Relaxed structures: Nb10Ga3Sn3

One point defect at a time was put into Nb10Ga3Sn3: Ga vacancy (next to 2 Ga and 8 Nb); Nb vacancy (site 5 of 6); H interstitial. The perfect cell has 32 atoms. Its lattice was held, and the atoms relaxed.

A neutral Nb vacancy (site 5 of 6) in Nb10Ga3Sn3 (P1), 32-atom cell, relaxed in r2SCAN:
31
Lattice="-2.5641 0 -7.4706 -2.5637 7.5092 -0.0001 10.255 0.0001 0.0005" pbc="T T T"
Ga 0.068 0.011 -7.251
Ga 2.559 7.5 -7.297
Nb -0.021 2.625 -6.377
Nb 5.116 2.568 -6.37
Nb -2.589 4.894 -6.392
Nb 2.537 4.934 -6.353
Nb 3.746 0.013 -4.949
Nb -3.675 7.491 -4.92
Nb 3.833 7.501 -4.904
Sn 2.47 2.461 -4.797
Sn 7.711 2.469 -4.799
Sn 5.133 5.007 -4.808
Sn -0.11 5.085 -4.785
Nb -0.022 2.722 -3.209
Nb 5.119 2.682 -3.212
Nb -2.601 4.79 -3.194
Nb 2.543 4.822 -3.228
Sn 0.115 0.006 -2.433
Sn 2.542 7.502 -2.41
Nb 7.698 1.559 -2.073
Nb 5.146 5.954 -2.091
Nb 2.6 1.583 -2.032
Nb 0.029 5.925 -2.015
Ga -1.295 3.744 -1.027
Ga 1.282 3.74 -1.037
Ga 3.854 3.772 -1.041
Ga 6.405 3.766 -1.014
Nb -0.001 1.521 -0.007
Nb 5.163 1.545 -0.043
Nb 2.591 5.962 -0.035
Nb 7.695 5.994 -0.007

A neutral Nb vacancy (site 5 of 6) in Nb10Ga3Sn3 (P1), 32-atom cell, relaxed in PBEsol:
31
Lattice="-2.5444 -0.0001 -7.4146 -2.5439 7.4541 0 10.176 0.0001 0.0005" pbc="T T T"
Ga 2.552 7.436 -7.261
Ga 0.082 0.019 -7.176
Nb 5.07 2.538 -6.319
Nb -0.021 2.63 -6.321
Nb -2.566 4.857 -6.342
Nb 2.511 4.887 -6.297
Nb 3.763 0.015 -4.917
Nb -3.696 7.433 -4.884
Nb 3.808 7.444 -4.866
Sn 2.442 2.424 -4.754
Sn 7.646 2.465 -4.768
Sn 5.088 4.95 -4.781
Sn -0.116 5.074 -4.739
Nb -0.028 2.714 -3.192
Nb 5.076 2.655 -3.191
Nb -2.583 4.755 -3.171
Nb 2.519 4.782 -3.213
Sn 0.116 0.011 -2.434
Sn 2.526 7.441 -2.379
Nb 7.641 1.544 -2.065
Nb 5.111 5.913 -2.088
Nb 2.578 1.564 -2.007
Nb 0.023 5.89 -1.986
Ga -1.285 3.713 -1.015
Ga 1.272 3.715 -1.03
Ga 3.825 3.746 -1.036
Ga 6.355 3.738 -1.006
Nb 0.01 1.5 -0.011
Nb 5.122 1.528 -0.039
Nb 2.57 5.922 -0.028
Nb 7.647 5.961 -0.014

A neutral H interstitial in Nb10Ga3Sn3 (P1), 32-atom cell, relaxed in r2SCAN:
33
Lattice="-2.5641 0 -7.4706 -2.5637 7.5092 -0.0001 10.255 0.0001 0.0005" pbc="T T T"
Nb -2.554 1.539 -7.461
Nb 2.573 1.549 -7.46
Nb 0.013 5.958 -7.462
Nb 5.143 5.973 -7.455
Ga 0.017 0.004 -7.327
Ga 2.574 7.507 -7.333
Nb 0.01 2.566 -6.387
Nb 5.13 2.555 -6.39
Nb 2.551 4.947 -6.387
Nb -2.571 4.953 -6.39
Nb 1.281 0.006 -4.897
Nb 6.377 0.007 -4.893
Nb -3.815 7.502 -4.906
Nb 1.282 7.505 -4.916
Sn 2.573 2.544 -4.802
Sn 7.701 2.544 -4.817
Sn -0.008 4.968 -4.801
Sn 5.117 4.963 -4.815
H 7.69 0.001 -3.302
Nb 0.012 2.657 -3.211
Nb 5.139 2.66 -3.214
Nb -2.566 4.847 -3.214
Nb 2.555 4.85 -3.212
Sn 5.063 0.001 -2.328
Sn -2.529 7.507 -2.33
Nb 2.55 1.58 -2.095
Nb 7.674 1.577 -2.096
Nb -0.011 5.927 -2.09
Nb 5.116 5.934 -2.097
Ga -1.282 3.746 -1.04
Ga 3.846 3.748 -1.047
Ga 1.281 3.758 -1.032
Ga 6.41 3.767 -1.035

A neutral H interstitial in Nb10Ga3Sn3 (P1), 32-atom cell, relaxed in PBEsol:
33
Lattice="-2.5444 -0.0001 -7.4146 -2.5439 7.4541 0 10.176 0.0001 0.0005" pbc="T T T"
Nb -2.541 1.52 -7.404
Nb 2.546 1.531 -7.404
Nb 0.005 5.92 -7.406
Nb 5.096 5.936 -7.4
Ga 0.009 0.003 -7.275
Ga 2.545 7.452 -7.28
Nb 5.087 2.543 -6.336
Nb 0.007 2.551 -6.334
Nb -2.547 4.91 -6.336
Nb 2.535 4.906 -6.334
Nb 1.273 0.002 -4.865
Nb 6.326 0.003 -4.864
Nb -3.783 7.451 -4.867
Nb 1.27 7.453 -4.873
Sn 2.549 2.526 -4.766
Sn 7.637 2.523 -4.779
Sn -0.004 4.93 -4.765
Sn 5.083 4.93 -4.777
H 7.632 0.001 -3.284
Nb 0.008 2.64 -3.191
Nb 5.093 2.643 -3.195
Nb -2.542 4.81 -3.195
Nb 2.538 4.813 -3.192
Sn 5.039 0.001 -2.311
Sn -2.508 7.452 -2.314
Nb 2.537 1.563 -2.078
Nb 7.623 1.563 -2.077
Nb -0.004 5.889 -2.074
Nb 5.084 5.893 -2.079
Ga -1.272 3.724 -1.03
Ga 1.271 3.726 -1.026
Ga 3.816 3.724 -1.037
Ga 6.361 3.735 -1.029
